Relaxed point defects in Sc4Ta4Hf8C15 (R-3m)

Each is one defect in a periodic cell, named by the atoms that it adds and removes. Nearby atoms may have rearranged, and its site needn't be the most stable one. Unless it was free, the lattice is the bulk crystal's, which may come from another functional.

O in place of one C atom (C104Hf56OSc28Ta28), relaxed in r2SCAN:
217
Lattice="8.1085 2.8089 0 1.6217 8.4266 0 1.6217 0.9363 42.5712" pbc="T T T"
Sc 3.245 1.873 1.486
Sc 1.623 4.681 1.486
Sc 4.866 4.681 1.486
Sc 8.11 4.681 1.486
Sc 3.245 7.49 1.486
Sc 6.488 7.49 1.486
Sc 8.11 10.299 1.486
C 1.623 0.936 2.717
C 3.245 3.745 2.717
C 6.488 3.745 2.717
C 1.623 6.554 2.717
C 4.866 6.554 2.717
C 8.11 6.554 2.717
C 6.488 9.363 2.717
Ta 1.623 2.809 4.04
Ta 4.867 2.809 4.04
Ta 3.245 5.618 4.04
Ta 6.488 5.618 4.04
Ta 4.867 8.427 4.04
Ta 8.109 8.427 4.04
Ta 9.732 11.235 4.04
C 3.245 1.873 5.214
C 1.623 4.681 5.214
C 4.867 4.681 5.214
C 8.11 4.682 5.214
C 3.245 7.49 5.214
C 6.488 7.49 5.214
C 8.11 10.299 5.214
Sc 1.623 0.936 6.613
Sc 3.245 3.745 6.613
Sc 6.488 3.745 6.613
Sc 1.623 6.554 6.613
Sc 4.867 6.554 6.613
Sc 8.11 6.554 6.613
Sc 6.488 9.363 6.613
C 1.623 2.809 8.032
C 4.867 2.809 8.032
C 3.245 5.618 8.032
C 6.488 5.618 8.032
C 4.867 8.427 8.032
C 8.11 8.427 8.032
C 9.731 11.236 8.032
Ta 3.245 1.873 9.209
Ta 1.623 4.681 9.209
Ta 4.866 4.682 9.209
Ta 8.11 4.681 9.209
Ta 3.245 7.491 9.209
Ta 6.488 7.49 9.209
Ta 8.11 10.299 9.208
C 1.623 0.936 10.504
C 3.245 3.746 10.504
C 6.488 3.746 10.505
C 1.624 6.554 10.505
C 4.867 6.554 10.504
C 8.11 6.554 10.504
C 6.488 9.363 10.505
Hf 1.623 2.809 11.879
Hf 4.867 2.808 11.877
Hf 3.245 5.618 11.877
Hf 6.489 5.618 11.877
Hf 4.866 8.428 11.877
Hf 8.111 8.428 11.877
Hf 9.73 11.236 11.877
C 3.244 1.874 13.198
C 1.623 4.681 13.198
C 4.866 4.683 13.2
C 8.111 4.682 13.198
C 3.246 7.491 13.2
C 6.488 7.49 13.2
C 8.11 10.3 13.197
Hf 1.621 0.935 14.565
Hf 3.248 3.745 14.565
Hf 6.49 3.745 14.569
Hf 4.867 6.555 14.561
Hf 8.11 6.557 14.565
Hf 6.489 9.365 14.569
Hf 9.73 9.363 14.569
C 1.623 2.81 15.904
C 4.866 2.809 15.897
C 3.244 5.618 15.903
C 6.489 5.618 15.903
C 4.867 8.428 15.903
C 8.111 8.427 15.897
C 9.732 11.237 15.897
Hf 3.244 1.874 17.244
Hf 1.624 4.681 17.244
Hf 4.864 4.687 17.246
Hf 8.111 4.683 17.244
Hf 3.251 7.491 17.246
Hf 6.485 7.486 17.246
Hf 8.11 10.3 17.253
C 1.61 0.934 18.604
C 3.255 3.735 18.604
C 6.49 3.737 18.61
C 4.867 6.555 18.592
C 8.114 6.569 18.604
C 6.496 9.37 18.61
C 9.723 9.367 18.611
Hf 1.623 2.81 19.936
Hf 4.827 2.829 19.907
Hf 3.24 5.631 19.94
Hf 6.481 5.608 19.94
Hf 4.88 8.426 19.94
Hf 8.113 8.383 19.907
Hf 9.769 11.261 19.907
C 3.266 1.88 21.285
C 4.883 4.668 21.287
C 8.105 4.661 21.285
C 3.224 7.485 21.287
C 6.493 7.512 21.287
C 9.716 7.506 21.285
O 8.111 10.301 21.287
Hf 1.61 0.939 22.632
Hf 3.25 3.734 22.632
Hf 4.867 6.555 22.636
Hf 8.118 6.565 22.632
Hf 6.485 3.791 22.665
Hf 6.451 9.339 22.666
Hf 9.772 9.344 22.665
C 1.623 2.81 23.98
C 4.876 2.806 23.962
C 3.235 5.629 23.968
C 6.484 5.605 23.968
C 4.881 8.431 23.968
C 8.108 8.437 23.962
C 9.725 11.23 23.961
Hf 3.239 1.874 25.326
Hf 4.866 4.684 25.328
Hf 8.113 4.687 25.326
Hf 3.246 7.491 25.328
Hf 6.487 7.49 25.328
Hf 9.734 7.486 25.326
Hf 8.11 10.3 25.319
C 1.623 0.936 26.669
C 3.246 3.746 26.669
C 6.487 3.747 26.675
C 4.866 6.555 26.668
C 8.109 6.556 26.669
C 6.488 9.363 26.675
C 9.732 9.364 26.675
Hf 1.623 2.81 28.011
Hf 4.868 2.81 28.003
Hf 3.242 5.62 28.007
Hf 6.488 5.616 28.007
Hf 4.868 8.429 28.007
Hf 8.109 8.428 28.003
Hf 9.731 11.235 28.003
C 3.243 1.873 29.372
C 4.866 4.683 29.374
C 8.11 4.683 29.372
C 3.245 7.49 29.374
C 6.487 7.491 29.374
C 9.732 7.49 29.372
C 8.109 10.3 29.375
Hf 1.623 0.937 30.695
Hf 3.244 3.747 30.695
Hf 6.487 3.745 30.695
Hf 4.866 6.555 30.693
Hf 8.109 6.555 30.695
Hf 6.489 9.364 30.695
Hf 9.73 9.365 30.695
C 4.865 2.81 32.067
C 3.244 5.618 32.068
C 6.488 5.618 32.068
C 9.731 5.619 32.068
C 4.866 8.428 32.068
C 8.109 8.427 32.067
C 9.732 11.237 32.067
Ta 3.243 1.873 33.363
Ta 4.866 4.682 33.363
Ta 8.109 4.683 33.363
Ta 3.244 7.491 33.363
Ta 6.487 7.491 33.363
Ta 9.731 7.491 33.363
Ta 8.109 10.3 33.364
C 1.622 0.937 34.54
C 3.244 3.746 34.54
C 6.487 3.746 34.54
C 4.865 6.555 34.54
C 8.109 6.555 34.54
C 6.488 9.364 34.54
C 9.73 9.364 34.54
Sc 4.865 2.81 35.959
Sc 3.244 5.618 35.959
Sc 6.487 5.619 35.959
Sc 9.73 5.618 35.959
Sc 4.865 8.427 35.959
Sc 8.109 8.427 35.959
Sc 9.73 11.236 35.959
C 3.244 1.873 37.358
C 4.865 4.682 37.358
C 8.109 4.682 37.358
C 3.244 7.491 37.358
C 6.487 7.491 37.358
C 9.73 7.491 37.358
C 8.109 10.3 37.358
Ta 1.622 0.937 38.532
Ta 3.244 3.746 38.532
Ta 6.487 3.746 38.532
Ta 4.865 6.555 38.532
Ta 8.108 6.555 38.532
Ta 6.487 9.364 38.532
Ta 9.73 9.364 38.532
C 4.865 2.81 39.855
C 3.243 5.619 39.855
C 6.487 5.618 39.855
C 9.73 5.619 39.855
C 4.865 8.427 39.855
C 8.109 8.427 39.855
C 9.73 11.236 39.855
Sc 3.244 1.874 41.086
Sc 4.865 4.682 41.086
Sc 8.109 4.682 41.086
Sc 3.244 7.491 41.086
Sc 6.487 7.491 41.086
Sc 9.73 7.491 41.086
Sc 8.109 10.3 41.086
